Relaxed structures from a DFT study of these cases:
- a 2-atom Ru cluster on monolayer MoSe2
- a single Ru adatom on monolayer MoSe2
- a 3-atom Ru cluster on monolayer MoSe2
- a 4-atom Ru cluster on monolayer MoSe2
- a 5-atom Ru cluster on monolayer MoSe2
- a 6-atom Ru cluster on monolayer MoSe2

They can include metastable forms and reference structures, such as a clean host or a free molecule. Learned potentials proposed many of the starting structures, and made any amorphous part.

A slab (Mo16RuSe32, net moment 2 μB), relaxed in r2SCAN+rVV10:
49
Lattice="13.2152 0 0 6.6076 11.4447 0 0 0 21.8" pbc="T T F"
Se 1.658 0.947 1.981
Se 8.254 0.946 1.981
Se 4.956 0.956 1.987
Se 11.563 0.954 1.983
Se 3.307 3.817 1.981
Se 6.604 3.818 1.98
Se 9.915 3.822 1.98
Se 13.212 3.823 1.981
Se 4.956 6.671 1.98
Se 8.259 6.676 1.986
Se 14.869 6.675 1.987
Se 6.616 9.537 1.98
Se 16.509 9.536 1.981
Se 11.565 6.721 2.063
Se 9.951 9.516 2.063
Se 13.175 9.514 2.065
Mo 0.001 -0.001 3.639
Mo 1.653 2.862 3.631
Mo 4.955 2.863 3.644
Mo 8.258 2.861 3.629
Mo 11.563 2.863 3.64
Mo 3.305 5.721 3.644
Mo 6.607 5.722 3.644
Mo 4.955 8.582 3.629
Mo 16.516 11.443 3.639
Mo 3.316 0.028 3.656
Mo 6.593 0.026 3.656
Mo 9.882 5.72 3.654
Mo 13.246 5.719 3.656
Mo 8.242 8.559 3.654
Mo 14.883 8.558 3.656
Mo 11.562 8.583 3.763
Se 1.641 0.976 5.296
Se 4.956 0.968 5.32
Se 8.269 0.975 5.295
Se 11.563 0.954 5.293
Se 3.304 3.815 5.295
Se 6.609 3.814 5.293
Se 9.899 3.796 5.294
Se 13.229 3.795 5.296
Se 4.956 6.678 5.293
Se 8.249 6.67 5.318
Se 14.88 6.669 5.32
Se 6.585 9.536 5.294
Se 16.542 9.535 5.295
Se 11.564 6.511 5.412
Se 9.769 9.62 5.412
Se 13.358 9.62 5.415
Ru 11.563 8.583 6.54

A slab (Mo16RuSe32, net moment 2 μB), relaxed in r2SCAN+rVV10:
49
Lattice="13.2152 0 0 6.6076 11.4447 0 0 0 21.8" pbc="T T F"
Se 1.649 0.965 1.979
Se 4.959 0.956 1.977
Se 8.256 0.956 1.977
Se 11.566 0.965 1.98
Se 3.303 3.815 1.987
Se 6.608 3.811 1.978
Se 9.912 3.815 1.987
Se 4.944 6.673 1.98
Se 8.271 6.673 1.98
Se 6.608 9.537 1.98
Se 9.919 9.529 1.98
Se 13.215 9.537 1.987
Se 16.511 9.529 1.98
Se 13.215 3.862 2.064
Se 11.604 6.652 2.064
Se 14.826 6.652 2.065
Mo 3.304 0.001 3.627
Mo 6.608 0.001 3.642
Mo 9.911 0.001 3.628
Mo 13.215 0.003 3.637
Mo 4.957 2.861 3.642
Mo 8.259 2.861 3.642
Mo 6.607 5.722 3.628
Mo 4.954 8.582 3.637
Mo 8.262 8.582 3.637
Mo 1.681 2.86 3.657
Mo 11.534 2.86 3.657
Mo 3.32 5.698 3.657
Mo 9.896 5.697 3.657
Mo 11.577 8.61 3.657
Mo 14.854 8.61 3.657
Mo 13.215 5.722 3.763
Se 1.664 0.933 5.295
Se 11.551 0.933 5.295
Se 4.954 0.953 5.292
Se 8.261 0.953 5.292
Se 3.318 3.806 5.32
Se 6.607 3.817 5.292
Se 9.897 3.807 5.32
Se 4.98 6.675 5.295
Se 8.236 6.675 5.295
Se 6.608 9.537 5.291
Se 9.9 9.558 5.294
Se 13.215 9.554 5.32
Se 16.53 9.558 5.295
Se 13.215 3.644 5.423
Se 11.415 6.762 5.423
Se 15.016 6.762 5.424
Ru 13.215 5.722 6.526

A slab (Mo16RuSe32, net moment 2 μB), relaxed in PBEsol:
49
Lattice="13.0708 0 0 6.5354 11.3196 0 0 0 21.5617" pbc="T T F"
Se 4.905 0.946 1.932
Se 8.165 0.946 1.932
Se 1.63 0.956 1.936
Se 11.441 0.956 1.936
Se 3.268 3.773 1.932
Se 6.535 3.769 1.932
Se 9.803 3.773 1.932
Se 4.888 6.6 1.936
Se 8.182 6.6 1.936
Se 6.535 9.433 1.937
Se 9.813 9.423 1.935
Se 13.071 9.433 1.932
Se 16.329 9.423 1.935
Se 13.071 3.826 2.015
Se 11.483 6.577 2.015
Se 14.659 6.577 2.015
Mo 3.269 0.001 3.587
Mo 9.802 0.001 3.587
Mo 13.071 0.004 3.598
Mo 1.667 2.838 3.616
Mo 4.899 2.831 3.601
Mo 8.172 2.832 3.601
Mo 11.404 2.838 3.615
Mo 3.277 5.627 3.615
Mo 9.794 5.628 3.615
Mo 6.535 5.658 3.587
Mo 8.173 8.488 3.598
Mo 11.46 8.514 3.615
Mo 14.681 8.514 3.615
Mo 17.968 8.487 3.598
Mo 13.07 11.317 3.601
Mo 13.071 5.66 3.718
Se 1.647 0.928 5.259
Se 4.901 0.943 5.257
Se 8.17 0.943 5.256
Se 11.424 0.928 5.259
Se 3.281 3.766 5.292
Se 6.535 3.774 5.257
Se 9.79 3.766 5.292
Se 4.921 6.6 5.259
Se 8.149 6.6 5.259
Se 6.535 9.433 5.258
Se 13.071 9.448 5.292
Se 9.796 9.452 5.26
Se 16.345 9.452 5.259
Se 13.071 3.595 5.398
Se 11.283 6.692 5.399
Se 14.859 6.692 5.398
Ru 13.071 5.66 6.469

A slab (Mo16RuSe32, net moment 2 μB), relaxed in rev-vdW-DF2:
49
Lattice="13.2148 0 0 6.6074 11.4444 0 0 0 21.7994" pbc="T T F"
Se 1.648 0.966 1.966
Se 4.959 0.956 1.963
Se 8.255 0.956 1.963
Se 11.567 0.966 1.966
Se 3.304 3.814 1.964
Se 6.607 3.81 1.962
Se 9.911 3.814 1.964
Se 13.215 3.864 2.046
Se 4.943 6.673 1.966
Se 8.272 6.673 1.966
Se 11.606 6.651 2.046
Se 14.824 6.651 2.046
Se 6.607 9.537 1.968
Se 9.92 9.527 1.966
Se 13.215 9.538 1.964
Se 16.51 9.527 1.966
Mo 3.305 0 3.627
Mo 9.91 0.001 3.627
Mo 13.215 0.004 3.638
Mo 4.955 2.862 3.641
Mo 8.26 2.862 3.641
Mo 6.607 5.721 3.627
Mo 8.263 8.581 3.638
Mo 18.166 8.581 3.638
Mo 13.214 11.443 3.641
Mo 1.685 2.867 3.656
Mo 11.53 2.867 3.656
Mo 3.315 5.691 3.656
Mo 9.899 5.691 3.655
Mo 11.584 8.609 3.656
Mo 14.845 8.609 3.656
Mo 13.215 5.722 3.755
Se 1.665 0.937 5.309
Se 11.55 0.937 5.309
Se 4.955 0.953 5.306
Se 8.26 0.953 5.306
Se 3.318 3.807 5.34
Se 6.607 3.816 5.306
Se 9.897 3.807 5.34
Se 4.977 6.673 5.309
Se 8.238 6.673 5.309
Se 6.607 9.537 5.308
Se 9.903 9.557 5.309
Se 13.215 9.553 5.34
Se 16.526 9.557 5.309
Se 13.215 3.64 5.446
Se 11.412 6.763 5.446
Se 15.018 6.763 5.446
Ru 13.215 5.722 6.537

A slab (Mo16Ru2Se32, net moment 4 μB), relaxed in r2SCAN+rVV10:
50
Lattice="13.2152 0 0 6.6076 11.4447 0 0 0 21.8" pbc="T T F"
Se 4.966 0.932 1.992
Se 8.248 0.933 1.993
Se 1.648 0.978 1.994
Se 11.567 0.977 1.996
Se 3.307 3.795 1.979
Se 6.608 3.799 1.97
Se 9.908 3.796 1.978
Se 4.957 6.684 1.962
Se 8.258 6.683 1.963
Se 11.575 6.652 2.043
Se 14.857 6.653 2.042
Se 9.914 9.538 1.987
Se 13.216 9.513 2.018
Se 16.519 9.538 1.986
Se 6.608 9.553 1.985
Se 13.215 3.885 2.071
Mo 3.297 0.004 3.644
Mo 9.915 0.003 3.644
Mo 13.215 0.013 3.649
Mo 4.962 2.849 3.638
Mo 8.253 2.85 3.639
Mo 3.349 5.688 3.631
Mo 6.607 5.72 3.614
Mo 9.866 5.688 3.632
Mo 4.959 8.586 3.638
Mo 8.255 8.586 3.638
Mo 1.677 2.874 3.664
Mo 11.537 2.875 3.664
Mo 13.215 5.778 3.741
Mo 11.539 8.582 3.668
Mo 14.891 8.582 3.667
Mo 13.214 11.429 3.663
Se 1.656 0.954 5.31
Se 4.952 0.952 5.305
Se 8.261 0.952 5.305
Se 11.561 0.955 5.308
Se 3.334 3.806 5.314
Se 6.607 3.815 5.286
Se 9.881 3.807 5.314
Se 4.99 6.671 5.285
Se 8.225 6.671 5.285
Se 6.607 9.542 5.296
Se 13.216 9.488 5.344
Se 9.887 9.559 5.306
Se 16.544 9.557 5.307
Se 13.217 3.776 5.384
Se 11.364 6.724 5.397
Se 15.068 6.723 5.397
Ru 13.217 5.985 6.601
Ru 13.217 8.106 7.52

A slab (Mo16Ru2Se32, net moment 4 μB), relaxed in r2SCAN+rVV10:
50
Lattice="13.2152 0 0 6.6076 11.4447 0 0 0 21.8" pbc="T T F"
Se 4.961 0.935 1.981
Se 8.259 0.936 1.974
Se 11.557 0.933 1.981
Se 3.292 3.798 2.046
Se 6.609 3.82 1.965
Se 9.908 3.818 1.964
Se 13.226 3.793 2.046
Se 4.957 6.678 1.986
Se 8.259 6.691 1.983
Se 11.562 6.68 1.982
Se 14.871 6.652 2.015
Se 13.223 9.522 1.991
Se 16.511 9.522 1.992
Se 6.611 9.557 1.995
Se 9.908 9.557 1.991
Se 1.652 1.018 2.071
Mo 4.995 2.829 3.634
Mo 11.517 2.825 3.635
Mo 8.258 2.857 3.617
Mo 6.611 5.724 3.637
Mo 9.908 5.724 3.635
Mo 4.959 8.585 3.646
Mo 8.261 8.595 3.648
Mo 11.558 8.588 3.643
Mo 13.221 11.435 3.644
Mo 16.512 11.435 3.645
Mo 3.333 0.007 3.661
Mo 13.186 0.011 3.664
Mo 14.87 2.917 3.739
Mo 3.331 5.723 3.67
Mo 13.191 5.724 3.659
Mo 14.865 8.572 3.657
Se 4.981 0.947 5.315
Se 11.536 0.945 5.317
Se 8.258 0.955 5.29
Se 6.639 3.81 5.285
Se 9.875 3.811 5.285
Se 14.866 6.632 5.335
Se 4.984 6.696 5.308
Se 8.261 6.678 5.294
Se 11.541 6.696 5.303
Se 6.605 9.536 5.307
Se 9.917 9.535 5.308
Se 13.214 9.534 5.304
Se 16.517 9.532 5.305
Se 1.656 0.905 5.379
Se 3.506 3.873 5.41
Se 13.017 3.867 5.397
Ru 14.867 3.098 6.586
Ru 14.611 5.224 7.478

A slab (Mo16Ru2Se32, net moment 2 μB), relaxed in r2SCAN+rVV10:
50
Lattice="13.2152 0 0 6.6076 11.4447 0 0 0 21.8" pbc="T T F"
Se 11.566 0.908 1.95
Se 9.873 3.84 1.95
Se 4.949 0.946 1.988
Se 8.244 0.945 1.965
Se 1.663 0.983 2.04
Se 3.289 3.823 2.024
Se 6.585 3.823 1.975
Se 13.206 3.809 2.037
Se 4.971 6.684 1.979
Se 8.28 6.69 2.002
Se 11.594 6.671 2.04
Se 14.866 6.659 2.023
Se 6.63 9.548 2.002
Se 9.925 9.545 2.01
Se 13.204 9.535 1.988
Se 16.514 9.514 1.975
Mo 4.958 2.841 3.645
Mo 11.463 2.804 3.596
Mo 8.242 2.86 3.616
Mo 6.616 5.729 3.642
Mo 4.965 8.588 3.641
Mo 14.851 8.596 3.645
Mo 13.212 11.443 3.645
Mo 16.509 11.43 3.616
Mo 3.329 0.006 3.668
Mo 13.207 0.006 3.667
Mo 14.876 2.881 3.685
Mo 3.336 5.741 3.665
Mo 9.912 5.712 3.667
Mo 13.237 5.72 3.685
Mo 8.273 8.591 3.666
Mo 11.581 8.602 3.668
Se 11.519 0.922 5.291
Se 4.972 0.956 5.321
Se 8.26 0.954 5.278
Se 12.988 3.683 5.296
Se 6.617 3.811 5.288
Se 9.862 3.792 5.291
Se 4.999 6.701 5.307
Se 8.26 6.677 5.312
Se 6.608 9.537 5.312
Se 9.921 9.543 5.329
Se 16.52 9.547 5.288
Se 13.226 9.55 5.321
Se 1.661 0.953 5.368
Se 3.422 3.89 5.401
Se 11.567 6.684 5.368
Se 14.991 6.742 5.401
Ru 14.775 3.136 6.577
Ru 13.407 5.505 6.577

A slab (Mo16Ru2Se32, net moment 4 μB), relaxed in r2SCAN+rVV10:
50
Lattice="13.2152 0 0 6.6076 11.4447 0 0 0 21.8" pbc="T T F"
Se 8.268 0.934 2.046
Se 11.554 0.932 2.045
Se 1.653 0.956 1.964
Se 4.953 0.957 1.964
Se 3.305 3.829 1.982
Se 6.608 3.815 1.984
Se 9.909 3.79 2.018
Se 13.216 3.819 1.983
Se 4.953 6.698 1.992
Se 8.271 6.66 1.992
Se 11.554 6.655 1.991
Se 14.869 6.699 1.993
Se 6.615 9.518 1.98
Se 9.908 9.521 1.972
Se 13.213 9.517 1.978
Se 16.517 9.603 2.07
Mo 1.655 2.865 3.634
Mo 4.952 2.864 3.636
Mo 6.604 5.725 3.643
Mo 13.22 5.725 3.646
Mo 16.519 5.736 3.646
Mo 8.265 8.573 3.646
Mo 11.558 8.573 3.639
Mo 6.65 11.409 3.637
Mo 9.911 11.44 3.617
Mo 13.172 11.408 3.634
Mo 9.911 0.061 3.737
Mo 8.232 2.86 3.669
Mo 11.591 2.861 3.664
Mo 9.912 5.709 3.661
Mo 4.986 8.596 3.661
Mo 14.836 8.595 3.666
Se 4.922 0.949 5.285
Se 1.687 0.951 5.285
Se 3.303 3.818 5.293
Se 6.58 3.836 5.306
Se 9.913 3.768 5.339
Se 13.241 3.833 5.306
Se 4.96 6.677 5.305
Se 8.258 6.67 5.306
Se 11.564 6.674 5.305
Se 14.865 6.675 5.309
Se 6.634 9.527 5.318
Se 9.915 9.536 5.288
Se 13.184 9.527 5.317
Se 8.055 1.007 5.403
Se 11.765 1.011 5.403
Se 16.52 9.495 5.381
Ru 9.912 0.248 6.587
Ru 9.906 2.363 7.522

A slab (Mo16Ru2Se32, net moment 4 μB), relaxed in r2SCAN+rVV10:
50
Lattice="13.2152 0 0 6.6076 11.4447 0 0 0 21.8" pbc="T T F"
Se 4.96 0.933 1.979
Se 8.26 0.936 1.972
Se 11.559 0.932 1.979
Se 3.293 3.795 2.044
Se 6.609 3.82 1.963
Se 9.91 3.819 1.963
Se 13.226 3.795 2.044
Se 4.957 6.677 1.984
Se 8.259 6.691 1.984
Se 11.563 6.677 1.983
Se 14.867 6.651 2.018
Se 13.226 9.52 1.992
Se 16.509 9.52 1.992
Se 6.611 9.559 1.994
Se 9.907 9.559 1.993
Se 1.652 1.021 2.071
Mo 4.998 2.824 3.633
Mo 11.521 2.825 3.633
Mo 8.26 2.857 3.615
Mo 6.611 5.725 3.637
Mo 9.908 5.726 3.636
Mo 4.96 8.586 3.644
Mo 8.259 8.597 3.648
Mo 11.559 8.586 3.643
Mo 13.22 11.435 3.643
Mo 16.514 11.435 3.643
Mo 3.335 0.012 3.664
Mo 13.184 0.012 3.664
Mo 14.867 2.923 3.737
Mo 3.332 5.721 3.666
Mo 13.187 5.721 3.667
Mo 14.867 8.571 3.661
Se 4.984 0.946 5.317
Se 11.535 0.946 5.317
Se 8.259 0.955 5.288
Se 6.642 3.809 5.284
Se 9.877 3.809 5.284
Se 14.867 6.629 5.339
Se 4.982 6.696 5.307
Se 8.26 6.679 5.294
Se 11.537 6.697 5.306
Se 6.603 9.537 5.308
Se 9.916 9.537 5.307
Se 13.213 9.533 5.305
Se 16.52 9.533 5.305
Se 1.652 0.91 5.384
Se 3.507 3.869 5.402
Se 13.013 3.868 5.401
Ru 14.868 3.107 6.583
Ru 14.868 5.225 7.519

A slab (Mo16Ru2Se32, net moment 6 μB), relaxed in r2SCAN+rVV10:
50
Lattice="13.2152 0 0 6.6076 11.4447 0 0 0 21.8" pbc="T T F"
Se 1.65 0.956 1.983
Se 4.96 0.952 1.984
Se 8.259 0.953 1.988
Se 11.563 0.96 1.989
Se 3.31 3.81 1.984
Se 6.611 3.812 1.985
Se 9.913 3.817 1.995
Se 13.216 3.841 2.044
Se 4.953 6.676 1.982
Se 8.263 6.674 1.985
Se 11.579 6.667 2.041
Se 14.845 6.662 2.043
Se 6.604 9.539 1.991
Se 9.914 9.535 1.986
Se 13.214 9.534 1.995
Se 16.514 9.534 1.989
Mo 3.303 0.001 3.639
Mo 6.608 0 3.648
Mo 9.913 0 3.644
Mo 13.215 0.004 3.647
Mo 4.96 2.859 3.645
Mo 8.259 2.861 3.648
Mo 3.324 5.702 3.649
Mo 6.607 5.723 3.639
Mo 8.259 8.584 3.644
Mo 18.167 8.582 3.647
Mo 1.679 2.854 3.65
Mo 11.548 2.854 3.661
Mo 9.893 5.716 3.66
Mo 13.207 5.728 3.721
Mo 11.559 8.602 3.66
Mo 14.865 8.601 3.661
Se 1.66 0.941 5.305
Se 11.557 0.939 5.31
Se 4.955 0.953 5.3
Se 8.259 0.953 5.303
Se 3.317 3.807 5.313
Se 6.608 3.815 5.3
Se 9.902 3.81 5.316
Se 4.971 6.675 5.306
Se 8.236 6.68 5.306
Se 6.606 9.538 5.299
Se 13.214 9.548 5.316
Se 16.529 9.55 5.309
Se 9.896 9.555 5.306
Se 13.23 3.716 5.372
Se 11.459 6.736 5.376
Se 14.962 6.713 5.371
Ru 13.25 5.705 6.715
Ru 14.16 5.175 8.734

A slab (Mo16Ru2Se32, net moment 4 μB), relaxed in r2SCAN+rVV10:
50
Lattice="13.2152 0 0 6.6076 11.4447 0 0 0 21.8" pbc="T T F"
Se 8.238 0.946 1.889
Se 11.56 0.955 1.932
Se 3.321 3.801 1.947
Se 9.906 3.837 1.888
Se 13.27 3.822 1.892
Se 4.977 6.669 1.948
Se 11.564 6.679 1.938
Se 14.886 6.666 1.928
Se 13.213 9.534 1.937
Se 16.541 9.487 1.893
Se 1.591 0.928 2.026
Se 4.938 0.941 1.956
Se 6.62 3.808 1.96
Se 8.262 6.698 1.958
Se 9.904 9.541 1.95
Se 6.599 9.603 2.028
Mo 11.572 2.903 3.511
Mo 16.488 11.417 3.513
Mo 4.964 2.849 3.611
Mo 8.3 2.838 3.582
Mo 1.663 2.878 3.618
Mo 3.318 5.715 3.597
Mo 6.622 5.721 3.613
Mo 9.919 5.711 3.591
Mo 13.229 5.717 3.578
Mo 4.946 8.566 3.619
Mo 8.283 8.6 3.625
Mo 11.562 8.584 3.602
Mo 14.879 8.575 3.579
Mo 9.909 11.416 3.623
Mo 13.227 11.443 3.59
Mo 13.106 0.064 3.706
Se 6.642 3.795 5.249
Se 13.199 3.8 5.232
Se 11.578 6.665 5.242
Se 14.871 6.674 5.244
Se 13.231 9.53 5.243
Se 16.524 9.559 5.234
Se 4.976 0.941 5.264
Se 8.325 0.942 5.261
Se 1.672 1.002 5.329
Se 3.325 3.826 5.268
Se 9.955 3.76 5.263
Se 4.957 6.652 5.269
Se 8.282 6.665 5.265
Se 6.576 9.496 5.33
Se 9.925 9.53 5.293
Ru 11.083 1.233 5.458
Ru 12.926 0.168 6.526
Se 11.298 1.106 7.92

A slab (Mo16Ru2Se32, net moment 4 μB), relaxed in PBEsol:
50
Lattice="13.0708 0 0 6.5354 11.3196 0 0 0 21.5617" pbc="T T F"
Se 4.905 0.921 1.931
Se 8.169 0.923 1.924
Se 11.433 0.921 1.931
Se 6.535 3.778 1.914
Se 9.804 3.778 1.914
Se 4.899 6.605 1.936
Se 8.169 6.618 1.936
Se 11.439 6.605 1.935
Se 13.083 9.415 1.947
Se 16.326 9.415 1.947
Se 6.539 9.456 1.947
Se 9.799 9.457 1.947
Se 1.634 1.015 2.027
Se 3.25 3.752 2.002
Se 13.089 3.753 2.002
Se 14.704 6.575 1.967
Mo 3.297 0.014 3.625
Mo 13.042 0.014 3.625
Mo 4.944 2.792 3.591
Mo 8.169 2.825 3.57
Mo 11.395 2.792 3.591
Mo 3.292 5.664 3.627
Mo 6.537 5.662 3.594
Mo 9.801 5.662 3.593
Mo 13.047 5.665 3.627
Mo 4.905 8.493 3.603
Mo 8.169 8.503 3.607
Mo 11.433 8.493 3.602
Mo 14.705 8.469 3.622
Mo 13.076 11.31 3.602
Mo 16.333 11.31 3.603
Mo 14.705 2.884 3.71
Se 6.572 3.767 5.248
Se 9.767 3.767 5.248
Se 4.929 0.937 5.285
Se 8.169 0.947 5.253
Se 11.409 0.937 5.285
Se 14.705 6.541 5.322
Se 4.93 6.625 5.273
Se 8.169 6.605 5.258
Se 11.408 6.626 5.273
Se 6.531 9.432 5.274
Se 9.808 9.432 5.274
Se 13.07 9.428 5.271
Se 16.339 9.428 5.271
Se 1.634 0.893 5.355
Se 3.486 3.837 5.364
Se 12.852 3.837 5.364
Ru 14.705 3.075 6.54
Ru 14.705 5.188 7.444

A slab (Mo16Ru2Se32, net moment 4 μB), relaxed in rev-vdW-DF2:
50
Lattice="13.2148 0 0 6.6074 11.4444 0 0 0 21.7994" pbc="T T F"
Se 6.608 3.82 1.944
Se 9.91 3.82 1.944
Se 4.96 0.931 1.96
Se 8.259 0.934 1.954
Se 11.559 0.931 1.96
Se 3.29 3.795 2.032
Se 13.228 3.795 2.032
Se 14.867 6.65 2
Se 4.955 6.678 1.968
Se 8.259 6.691 1.968
Se 11.564 6.678 1.968
Se 13.227 9.517 1.977
Se 16.506 9.517 1.977
Se 6.611 9.56 1.979
Se 9.907 9.56 1.979
Se 1.652 1.023 2.057
Mo 5.001 2.821 3.63
Mo 11.517 2.821 3.63
Mo 8.259 2.857 3.61
Mo 6.61 5.724 3.635
Mo 9.909 5.724 3.635
Mo 4.96 8.587 3.644
Mo 8.259 8.597 3.648
Mo 11.559 8.587 3.644
Mo 13.22 11.434 3.641
Mo 16.513 11.434 3.641
Mo 3.333 0.015 3.665
Mo 13.185 0.015 3.665
Mo 14.867 2.919 3.747
Mo 3.329 5.726 3.668
Mo 13.189 5.726 3.667
Mo 14.867 8.565 3.662
Se 4.985 0.945 5.333
Se 11.534 0.945 5.333
Se 8.259 0.955 5.301
Se 6.645 3.808 5.298
Se 9.874 3.808 5.298
Se 4.984 6.699 5.323
Se 8.259 6.678 5.309
Se 11.535 6.699 5.323
Se 6.603 9.538 5.324
Se 9.915 9.538 5.324
Se 13.214 9.532 5.321
Se 16.519 9.532 5.321
Se 1.652 0.912 5.401
Se 3.522 3.874 5.411
Se 12.997 3.874 5.411
Se 14.867 6.614 5.369
Ru 14.867 3.125 6.61
Ru 14.867 5.241 7.546

A slab (Mo16Ru2Se32, net moment 4 μB), relaxed in PBEsol:
50
Lattice="13.0708 0 0 6.5354 11.3196 0 0 0 21.5617" pbc="T T F"
Se 1.637 0.941 1.926
Se 11.438 0.941 1.917
Se 4.896 0.962 1.943
Se 8.155 0.951 1.925
Se 6.515 3.768 1.946
Se 9.783 3.775 1.935
Se 4.9 6.6 1.941
Se 8.19 6.593 1.946
Se 6.546 9.427 1.936
Se 9.817 9.42 1.939
Se 13.06 9.443 1.931
Se 16.341 9.427 1.92
Se 3.255 3.792 1.962
Se 13.054 3.805 2.007
Se 11.495 6.57 2.024
Se 14.681 6.596 2.002
Mo 0.002 0 3.593
Mo 6.532 0.005 3.6
Mo 1.634 2.809 3.604
Mo 4.886 2.837 3.62
Mo 8.158 2.828 3.604
Mo 11.379 2.807 3.601
Mo 9.799 5.629 3.626
Mo 3.28 5.677 3.635
Mo 6.539 5.659 3.602
Mo 4.906 8.491 3.597
Mo 8.181 8.484 3.604
Mo 11.457 8.513 3.617
Mo 14.695 8.535 3.598
Mo 9.803 11.315 3.596
Mo 16.334 11.318 3.574
Mo 13.119 5.647 3.71
Se 1.645 0.921 5.264
Se 4.898 0.941 5.266
Se 8.17 0.938 5.254
Se 11.412 0.907 5.254
Se 3.214 3.797 5.318
Se 6.53 3.774 5.27
Se 9.778 3.754 5.289
Se 4.938 6.617 5.274
Se 8.163 6.601 5.273
Se 6.541 9.434 5.258
Se 9.803 9.44 5.27
Se 13.076 9.456 5.282
Se 16.352 9.463 5.253
Se 13.022 3.565 5.363
Se 11.38 6.644 5.352
Se 14.875 6.76 5.391
Ru 13.247 5.565 6.527
Ru 14.767 3.969 7.29

A slab (Mo16Ru2Se32, net moment 4 μB), relaxed in rev-vdW-DF2:
50
Lattice="13.2148 0 0 6.6074 11.4444 0 0 0 21.7994" pbc="T T F"
Se 11.567 0.95 1.943
Se 16.523 9.535 1.944
Se 1.656 0.953 1.967
Se 4.946 0.975 1.978
Se 8.242 0.964 1.955
Se 3.283 3.828 2.001
Se 6.584 3.814 1.978
Se 9.887 3.823 1.96
Se 13.204 3.837 2.032
Se 4.957 6.674 1.968
Se 8.281 6.668 1.979
Se 14.843 6.674 2.032
Se 6.621 9.529 1.968
Se 9.93 9.522 1.979
Se 13.196 9.552 1.961
Se 11.623 6.641 2.058
Mo 6.601 0.009 3.642
Mo 9.908 0.003 3.61
Mo 11.505 2.841 3.629
Mo 8.248 2.862 3.642
Mo 6.612 5.724 3.644
Mo 4.959 8.584 3.635
Mo 8.272 8.577 3.648
Mo 14.855 8.642 3.629
Mo 6.608 11.442 3.634
Mo 9.912 11.439 3.644
Mo 1.642 2.837 3.666
Mo 4.94 2.871 3.664
Mo 3.32 5.743 3.668
Mo 9.909 5.689 3.665
Mo 13.265 5.694 3.747
Mo 11.59 8.601 3.665
Se 1.658 0.918 5.322
Se 11.539 0.925 5.297
Se 4.952 0.955 5.321
Se 8.261 0.952 5.301
Se 6.604 3.818 5.323
Se 9.89 3.794 5.333
Se 4.989 6.689 5.324
Se 8.258 6.672 5.324
Se 6.609 9.536 5.308
Se 9.914 9.54 5.324
Se 13.223 9.566 5.333
Se 16.531 9.573 5.297
Se 13.156 3.597 5.408
Se 3.249 3.845 5.369
Se 11.527 6.697 5.402
Se 15.028 6.835 5.413
Ru 13.444 5.59 6.606
Ru 15.258 4.497 7.542

A slab (Mo16Ru3Se32, net moment 4 μB), relaxed in r2SCAN+rVV10:
51
Lattice="13.2152 0 0 6.6076 11.4447 0 0 0 21.8" pbc="T T F"
Se 1.659 0.957 1.993
Se 4.965 0.967 2.009
Se 8.266 0.969 2.024
Se 11.577 0.956 2.012
Se 3.32 3.817 2.009
Se 6.616 3.82 2.023
Se 9.896 3.816 1.999
Se 13.219 3.803 1.979
Se 14.868 6.631 1.953
Se 4.972 6.674 2.024
Se 8.253 6.662 1.999
Se 11.551 6.669 1.979
Se 6.616 9.548 2.012
Se 9.903 9.546 1.979
Se 16.521 9.538 2.016
Se 13.177 9.561 1.953
Mo 11.559 2.881 3.645
Mo 13.213 5.711 3.629
Mo 14.778 8.532 3.594
Mo 8.274 8.57 3.645
Mo 11.553 8.588 3.628
Mo 0.014 0.008 3.667
Mo 3.309 0.001 3.652
Mo 9.912 0.034 3.653
Mo 1.655 2.865 3.651
Mo 4.964 2.866 3.674
Mo 8.268 2.87 3.679
Mo 6.619 5.725 3.679
Mo 9.908 5.721 3.655
Mo 16.516 5.727 3.667
Mo 4.985 8.567 3.653
Mo 13.217 11.44 3.667
Se 16.368 9.45 5.192
Se 4.955 0.95 5.318
Se 1.679 0.97 5.309
Se 3.299 3.816 5.318
Se 6.612 3.817 5.339
Se 9.923 3.824 5.325
Se 13.217 3.826 5.3
Se 8.273 6.682 5.325
Se 11.567 6.678 5.288
Se 14.837 6.66 5.293
Se 9.922 9.533 5.3
Se 13.186 9.519 5.293
Se 8.245 0.957 5.392
Se 11.639 1.01 5.375
Se 4.951 6.662 5.392
Se 6.694 9.574 5.375
Ru 18.009 8.835 6.653
Ru 16.656 11.178 6.653
Ru 16.898 9.756 8.54

A slab (Mo16Ru3Se32), relaxed in r2SCAN+rVV10:
51
Lattice="13.2152 0 0 6.6076 11.4447 0 0 0 21.8" pbc="T T F"
Se 1.669 0.933 1.934
Se 11.545 0.932 1.933
Se 3.33 3.807 1.93
Se 9.884 3.808 1.931
Se 13.216 3.815 1.887
Se 11.556 6.702 1.931
Se 14.874 6.703 1.93
Se 4.956 0.952 1.997
Se 8.258 0.952 1.996
Se 6.608 3.875 2.038
Se 9.857 9.506 2.039
Se 13.215 9.538 1.997
Se 16.572 9.507 2.039
Se 4.981 6.691 2.062
Se 8.234 6.691 2.063
Se 6.608 9.507 2.066
Mo 13.215 0.07 3.621
Mo 4.93 2.871 3.649
Mo 8.286 2.871 3.649
Mo 11.569 2.865 3.563
Mo 14.862 2.865 3.564
Mo 9.974 5.686 3.616
Mo 13.215 5.716 3.563
Mo 16.456 5.685 3.614
Mo 11.567 8.556 3.649
Mo 14.863 8.556 3.649
Mo 3.282 0.017 3.65
Mo 6.608 0 3.652
Mo 9.933 0.017 3.65
Mo 6.607 5.791 3.715
Mo 5.015 8.548 3.717
Mo 8.2 8.548 3.718
Se 13.215 3.815 5.213
Se 1.658 1.031 5.27
Se 4.949 0.957 5.3
Se 8.265 0.957 5.3
Se 11.557 1.031 5.269
Se 3.241 3.774 5.269
Se 6.608 3.834 5.322
Se 9.974 3.773 5.268
Se 11.631 6.642 5.269
Se 14.8 6.641 5.269
Se 9.894 9.527 5.323
Se 13.215 9.53 5.3
Se 16.537 9.527 5.322
Se 4.586 6.463 5.597
Se 8.633 6.461 5.605
Se 6.607 9.979 5.623
Ru 6.608 6.047 6.51
Ru 5.238 8.422 6.511
Ru 7.976 8.421 6.513
